Relaxed surfaces of SnV16S24 (P-31m)

Miller indices refer to the conventional cell with roughly a = 5.6 Å, c = 25.0 Å. A slab's termination, or an adsorbate's site, needn't be the most stable one. Unless it was free, the lattice is the bulk crystal's, which may come from another functional.

A (10-11) slab (72 S, 3 Sn and 48 V atoms, net moment 4.8 μB), relaxed in r2SCAN with the first 72 atoms held:
123
Lattice="5.6168 0 0 2.8084 25.6168 0 0 0 31.2886" pbc="T T F"
S 3.744 6.692 11.59
S 4.668 15.847 11.731
V 5.617 8.108 11.879
V 2.808 17.392 12.023
S 4.677 0.52 12.056
S 3.736 9.6 12.141
V 2.808 1.957 12.341
S 6.562 18.86 12.304
V 5.617 11.115 12.46
S 4.683 3.369 12.624
V 2.808 20.283 12.582
S 1.881 12.64 12.729
S 6.545 21.712 12.858
V 5.617 14.122 13.042
S 0.924 6.38 13.204
S 1.873 15.543 13.302
Sn 2.808 23.769 13.256
V 2.808 7.801 13.471
S 1.88 0.211 13.654
S 6.535 9.283 13.778
V 5.617 1.639 13.931
S 3.737 18.553 13.892
V 2.808 10.807 14.052
S 1.863 3.063 14.203
V 5.617 19.958 14.171
S 4.699 12.323 14.366
V 5.617 4.531 14.49
S 3.748 21.402 14.457
V 2.808 13.814 14.634
S 3.757 6.072 14.795
S 4.693 15.231 14.916
V 5.617 7.505 15.065
S 7.485 25.518 15.253
S 3.771 8.978 15.356
V 2.808 1.348 15.526
S 6.551 18.242 15.5
S 4.688 2.756 15.791
V 2.808 19.657 15.764
S 1.846 12.018 15.944
S 6.557 21.097 16.036
V 5.617 13.493 16.223
S 0.936 5.769 16.366
S 1.859 14.923 16.507
V 2.808 7.184 16.654
V 5.617 16.468 16.799
S 4.677 25.213 16.832
S 6.544 8.676 16.917
V 5.617 1.033 17.116
S 3.754 17.936 17.079
V 2.808 10.191 17.236
S 1.874 2.445 17.399
V 5.617 19.36 17.358
S 4.689 11.717 17.505
S 3.737 20.788 17.634
V 2.808 13.199 17.818
S 3.732 5.457 17.98
Sn 5.617 22.846 18.032
S 4.681 14.62 18.078
V 5.617 6.877 18.247
S 7.497 24.904 18.43
S 3.726 8.359 18.554
V 2.808 0.715 18.706
S 6.545 17.629 18.668
V 5.617 9.883 18.828
V 2.808 19.035 18.946
S 4.671 2.14 18.979
S 1.891 11.4 19.142
S 6.557 20.479 19.233
V 2.808 3.607 19.266
V 5.617 12.89 19.41
S 0.949 5.149 19.571
S 1.885 14.308 19.692
S 1.995 1.371 7.11
V 5.854 2.8 7.796
S 1.959 4.349 7.771
S 4.519 10.695 7.856
S 3.528 7.479 8.404
S 6.87 13.214 8.467
Sn 5.463 25.013 8.499
S 4.682 1.064 8.846
V 5.339 8.791 8.947
V 2.818 2.569 9.096
S 4.651 4.025 9.388
V 5.635 11.722 9.357
V 2.773 5.516 9.676
S 0.859 6.971 9.986
V 5.87 14.598 10.09
S 2.029 16.064 10.089
V 2.748 8.339 10.363
S 1.85 0.826 10.49
S 6.626 9.999 10.523
V 5.602 2.273 10.733
S 3.643 19.133 10.678
S 1.888 3.68 10.99
S 4.585 12.868 11.071
S 3.589 22.148 11.242
V 5.338 20.595 11.251
V 2.801 14.468 11.521
V 2.815 6.53 19.769
V 0.272 0.411 20.039
S 4.844 24.493 20.027
S 1.042 8.123 20.194
S 3.722 17.308 20.257
V 5.6 18.729 20.55
S 1.97 1.878 20.603
S 4.616 10.968 20.802
S 3.737 20.165 20.792
V 2.88 12.658 20.937
S 3.58 4.942 21.217
V 5.292 6.443 21.169
S 4.766 14.021 21.307
V 2.874 15.503 21.606
V 5.735 9.286 21.924
S 6.603 16.982 21.882
V 2.826 18.448 22.119
V 5.946 12.195 22.327
S 6.627 19.941 22.36
S 4.632 7.733 22.941
S 2.121 13.549 22.897
S 1.43 10.324 23.241
S 3.734 16.679 23.422
V 5.37 18.355 23.405
S 3.787 19.713 23.95

A (2-1-13) slab (96 S, 4 Sn and 64 V atoms, net moment 7.5 μB), relaxed in r2SCAN with the first 64 atoms held:
164
Lattice="9.7285 0 0 4.8643 26.5243 0 0 0 25.0791" pbc="T T F"
V 3.243 9.02 10.527
V 6.486 9.021 10.528
V 9.729 9.032 10.532
V 4.864 18.581 10.768
S 3.25 4.145 10.877
S 6.476 4.147 10.872
S 9.732 4.151 10.861
S 1.614 7.357 10.944
S 4.857 7.349 10.968
S 8.122 7.353 10.956
S 4.859 13.698 11.079
S 8.133 13.687 11.112
S 11.33 13.684 11.122
V 1.621 2.485 11.3
V 4.864 2.475 11.297
V 8.107 2.491 11.302
V 3.243 11.924 11.5
V 6.486 11.924 11.5
V 4.864 21.373 11.704
V 8.107 21.357 11.698
V 11.35 21.363 11.7
S 4.859 10.15 11.921
S 8.133 10.161 11.888
S 11.33 10.164 11.879
S 4.857 16.5 12.032
S 8.122 16.495 12.045
S 11.342 16.492 12.056
S 6.476 19.701 12.129
S 9.732 19.698 12.14
S 12.978 19.703 12.124
V 4.864 5.268 12.232
V 3.243 14.829 12.473
V 6.486 14.828 12.473
V 9.729 14.816 12.469
S 1.628 0.502 12.606
S 4.864 0.498 12.617
S 8.1 0.502 12.606
Sn 4.864 24.74 12.832
S 9.729 22.458 13.046
S 6.492 22.454 13.057
S 12.964 22.454 13.057
V 1.621 8.129 13.191
V 4.864 8.14 13.194
V 8.107 8.128 13.19
V 9.729 17.689 13.431
S 1.612 3.255 13.535
S 4.867 3.258 13.524
S 8.114 3.253 13.54
S 3.258 6.461 13.619
S 6.478 6.465 13.607
S 9.721 6.456 13.631
S 9.723 12.806 13.742
S 3.269 12.795 13.775
S 6.465 12.792 13.785
V 3.243 1.599 13.965
V 6.486 1.593 13.963
V 9.729 1.583 13.96
V 8.107 11.032 14.163
V 11.35 11.032 14.163
V 6.486 20.471 14.363
V 9.729 20.481 14.367
V 12.971 20.465 14.361
S 6.465 9.272 14.542
S 3.269 9.269 14.551
S 9.723 20.892 6.793
S 1.593 2.293 7.206
S 8.156 2.261 7.206
S 12.914 22.999 7.172
S 4.871 2.126 7.279
S 7.716 22.993 7.495
Sn 9.756 0.303 7.604
S 4.864 4.908 8.143
S 6.499 8.036 8.07
S 1.591 5.012 8.209
S 8.15 4.994 8.194
V 11.381 9.784 8.159
S 3.256 8.129 8.264
S 9.737 8.154 8.264
V 4.976 9.666 8.295
V 7.973 9.739 8.31
S 9.748 14.532 8.299
S 3.205 14.596 8.408
S 6.553 14.671 8.379
V 9.74 19.467 8.38
Sn 9.736 26.409 8.469
V 6.468 3.34 8.631
V 9.731 3.346 8.603
V 3.279 3.372 8.641
V 8.087 12.92 8.929
V 11.362 12.893 8.966
V 9.583 22.191 9.011
S 6.394 11.288 9.128
V 12.938 22.288 9.089
S 3.264 11.087 9.208
S 9.707 11.113 9.169
S 9.743 17.362 9.246
V 6.655 22.29 9.222
S 3.34 17.385 9.346
S 6.419 17.387 9.342
S 4.902 20.636 9.431
S 8.039 20.469 9.533
S 11.383 20.578 9.457
V 9.738 6.109 9.557
V 4.892 15.708 9.77
V 8.08 15.722 9.767
V 11.399 15.726 9.755
S 3.265 1.383 9.951
S 6.47 1.372 9.962
S 9.732 1.378 9.985
S 4.887 23.439 10.347
S 11.254 23.376 10.292
S 8.155 23.395 10.523
S 9.723 9.248 14.603
S 3.267 15.609 14.747
S 6.472 15.605 14.74
S 9.735 15.613 14.704
S 4.866 18.754 14.654
S 8.124 18.772 14.734
S 11.339 18.768 14.745
V 9.714 4.473 14.888
V 4.872 13.9 15.168
V 8.105 13.949 15.158
V 11.367 13.929 15.192
S 8.093 26.039 15.213
S 11.313 26.1 15.334
Sn 9.772 23.623 15.392
S 4.94 26.141 15.405
S 4.882 21.565 15.768
S 8.052 21.554 15.801
S 11.419 21.559 15.799
V 3.237 7.235 15.879
V 6.533 7.228 15.885
V 9.778 7.248 15.907
V 4.084 3.507 15.959
V 4.7 0.938 16.203
V 1.859 1.029 16.197
S 9.759 2.52 16.228
S 6.313 2.583 16.191
V 4.889 16.84 16.167
V 8.061 0.911 16.323
S 1.636 5.504 16.31
S 8.198 5.589 16.319
S 4.878 5.617 16.358
S 11.269 11.662 16.544
S 4.843 11.835 16.533
S 8.132 11.87 16.463
V 3.234 10.021 16.742
V 6.51 10.052 16.704
V 4.779 19.551 16.747
V 8.18 19.519 16.881
V 11.307 19.53 16.876
S 1.713 8.255 17.29
S 8.074 8.347 17.257
S 4.893 8.401 17.365
V 3.096 13.231 17.378
V 9.852 13.282 17.383
S 4.883 14.801 17.447
S 8.13 14.834 17.419
V 6.53 13.172 17.529
S 12.967 18.143 17.607
S 6.458 18.192 17.554
S 3.281 2.079 17.683
S 11.357 14.922 17.69
S 9.752 19.681 18.451

A (10-11) slab (72 S, 3 Sn and 48 V atoms, net moment 7.5 μB), relaxed in r2SCAN:
123
Lattice="5.6168 0 0 2.8084 25.6168 0 0 0 29.1784" pbc="T T F"
S 3.63 19.121 7.263
S 4.802 12.911 7.608
S 3.569 22.124 7.817
V 5.34 20.6 7.856
S 3.656 6.552 7.97
S 4.662 15.94 8.118
V 3.057 14.314 8.18
S 3.657 9.739 8.504
S 4.903 0.397 8.566
V 5.155 7.864 8.707
V 2.929 17.411 8.706
S 6.57 18.841 8.842
V 5.482 11.151 9.073
V 3.117 1.782 9.169
S 4.802 3.375 9.171
S 1.859 12.583 9.232
V 2.771 20.312 9.156
V 5.598 14.106 9.52
S 6.549 21.776 9.453
S 0.955 6.326 9.738
Sn 2.822 23.779 9.726
S 1.847 15.551 9.783
V 2.855 7.785 9.996
S 1.91 0.116 10.238
S 6.525 9.263 10.207
V 5.679 1.597 10.496
S 3.711 18.577 10.496
V 2.796 10.777 10.551
S 1.902 3.054 10.746
V 5.586 19.971 10.739
S 4.664 12.329 10.908
S 3.703 21.392 11.043
V 5.636 4.517 11.053
V 2.77 13.802 11.161
S 3.776 6.056 11.348
S 4.676 15.217 11.435
V 5.62 7.499 11.595
S 7.554 25.513 11.842
S 3.772 8.985 11.886
V 2.872 1.329 12.096
S 6.518 18.238 12.051
V 2.768 19.66 12.342
S 4.743 2.745 12.359
S 1.826 12.009 12.473
S 6.519 21.096 12.612
V 5.6 13.485 12.76
S 0.957 5.775 12.923
S 1.83 14.919 13.035
V 2.831 7.19 13.195
V 5.577 16.446 13.327
S 6.55 8.678 13.448
S 4.717 25.217 13.415
S 3.708 17.925 13.629
V 5.655 1.035 13.683
V 2.801 10.186 13.78
V 5.572 19.357 13.906
S 1.918 2.456 13.958
S 4.675 11.719 14.051
S 3.705 20.795 14.192
V 2.781 13.189 14.358
S 3.765 5.465 14.54
S 4.657 14.611 14.61
Sn 5.613 22.856 14.597
V 5.654 6.882 14.808
S 7.518 24.903 14.983
S 3.751 8.357 15.102
S 6.496 17.621 15.21
V 2.843 0.723 15.269
V 5.617 9.883 15.376
S 4.709 2.156 15.532
V 2.761 19.036 15.481
S 1.886 11.392 15.704
V 2.844 3.632 15.833
S 6.509 20.475 15.76
V 5.608 12.889 15.953
S 0.986 5.155 16.135
S 1.87 14.307 16.233
V 2.838 6.59 16.4
S 4.701 24.606 16.568
S 0.993 8.07 16.687
V 5.643 0.431 16.837
S 3.677 17.332 16.808
S 1.902 1.848 17.122
V 5.547 18.747 17.077
S 4.659 11.094 17.272
S 3.672 20.175 17.332
V 2.807 12.577 17.554
S 3.77 4.853 17.716
S 4.655 14.011 17.82
V 5.669 6.277 18.009
V 2.801 15.565 18.125
S 7.514 24.312 18.141
S 3.786 7.753 18.242
V 2.824 0.109 18.444
S 6.528 17.017 18.413
V 5.639 9.296 18.593
S 4.698 1.513 18.692
V 2.741 18.476 18.669
S 1.912 10.805 18.947
S 6.507 19.954 18.929
V 5.593 12.272 19.156
S 0.94 4.511 19.377
S 1.85 13.741 19.415
Sn 2.786 21.916 19.464
V 2.847 5.948 19.63
S 4.665 23.93 19.728
S 0.98 7.505 19.932
S 3.628 16.69 19.995
V 5.315 18.274 19.996
V 2.826 25.392 20.019
V 2.987 8.909 20.091
S 1.827 1.248 20.342
V 5.443 2.686 20.505
V 3.215 12.2 20.49
S 4.789 10.369 20.636
S 3.508 19.657 20.605
V 5.366 5.796 20.936
S 3.742 4.13 21.109
S 4.758 13.501 21.162
V 5.874 25.116 21.318
S 7.647 23.585 21.364
S 3.642 7.192 21.57
S 4.773 0.966 21.924

A (10-12) slab (72 S, 3 Sn and 48 V atoms, net moment 7.3 μB), relaxed in r2SCAN with the first 44 atoms held:
123
Lattice="5.6168 0 0 0 26.9667 0 0 0 28.0032" pbc="T T F"
S 0.94 20.915 11.65
S 1.88 25.412 11.643
S 3.736 7.954 11.817
V 2.808 12.818 11.987
S 3.742 17.619 12.117
V 0 26.769 12.168
S 0.924 4.597 12.293
V 0 9.389 12.4
S 4.668 14.175 12.52
V 0 18.966 12.627
S 1.863 1.156 12.689
V 2.808 5.948 12.807
S 1.881 10.842 12.934
V 2.808 15.644 13.08
S 3.749 20.335 13.149
V 0 2.549 13.231
S 4.677 24.824 13.162
S 0.918 7.352 13.372
V 0 12.246 13.505
S 0.946 17.039 13.617
V 2.808 26.2 13.687
S 3.757 4.012 13.804
V 2.808 8.804 13.912
S 1.873 13.598 14.012
V 2.808 18.391 14.143
S 4.688 0.572 14.197
V 0 5.375 14.324
S 4.699 10.241 14.489
S 0.928 19.747 14.668
S 1.868 24.244 14.662
S 3.771 6.773 14.871
V 2.808 11.66 15.016
S 3.737 16.455 15.126
V 0 25.609 15.197
S 0.936 3.435 15.296
Sn 2.808 21.702 15.424
S 4.693 13.005 15.545
V 0 17.789 15.649
S 1.874 26.948 15.725
V 2.808 4.777 15.831
S 1.846 9.661 15.988
S 3.748 19.16 16.187
S 4.689 23.657 16.18
S 0.928 6.199 16.353
S 0.779 9.532 7.022
S 4.314 12.374 7.373
S 0.95 19.126 7.509
S 1.701 15.316 7.592
S 3.724 6.406 7.685
V 2.525 10.854 7.749
S 4.701 2.738 7.767
V 2.805 1.5 7.941
V 5.514 7.805 8.324
V 0.255 13.687 8.321
V 2.63 20.513 8.31
S 0.864 22.043 8.471
V 0.288 17.177 8.638
S 1.759 26.566 8.564
V 3.011 4.404 8.714
S 3.658 9.203 8.842
V 5.428 10.724 8.99
V 3.033 13.898 8.982
S 3.889 18.622 9.033
S 0.993 5.821 9.139
V 5.606 1.071 9.262
S 4.784 15.258 9.535
S 1.715 12.051 9.63
V 0.05 20.069 9.556
S 1.857 2.478 9.731
V 2.811 7.157 9.779
S 3.803 21.471 10.063
S 4.64 26.032 10.086
S 0.923 8.598 10.295
V 2.757 0.416 10.65
S 0.975 18.172 10.625
Sn 0.15 23.37 10.644
V 0.073 13.436 10.677
S 3.783 5.219 10.758
S 1.963 14.771 11.003
V 2.835 19.523 11.088
S 4.642 1.761 11.241
V 0.044 6.555 11.25
S 4.646 11.413 11.348
V 0.014 11.052 16.516
S 0.907 15.864 16.665
V 2.819 25.018 16.721
S 3.716 2.824 16.78
V 2.804 7.613 16.907
S 1.889 12.417 17.07
V 2.789 17.221 17.171
S 4.685 26.374 17.249
V 5.601 4.199 17.325
S 4.684 9.073 17.453
V 0.033 13.844 17.667
S 0.916 18.592 17.66
V 2.806 0.81 17.808
S 1.817 23.001 17.789
S 3.711 5.604 17.976
V 2.79 10.505 18.092
S 0.847 2.155 18.195
S 3.773 15.279 18.174
V 5.555 24.42 18.235
V 0.024 7.068 18.55
S 4.727 11.772 18.645
V 2.651 3.615 18.693
V 5.601 16.694 18.687
S 1.864 25.766 18.792
S 2.031 8.359 19.009
S 4.535 22.293 18.985
S 3.777 18.105 19.187
V 0.225 9.765 19.421
S 0.879 4.979 19.531
S 0.878 14.716 19.666
V 3.053 23.947 19.701
Sn 1.117 21.283 19.84
V 5.458 2.962 20.048
V 2.569 16.309 19.956
S 3.373 2.013 20.133
S 1.915 11.16 20.063
S 4.703 25.167 20.303
S 4.917 8.297 20.652
S 0.946 17.608 20.68
S 1.977 23.176 21.386
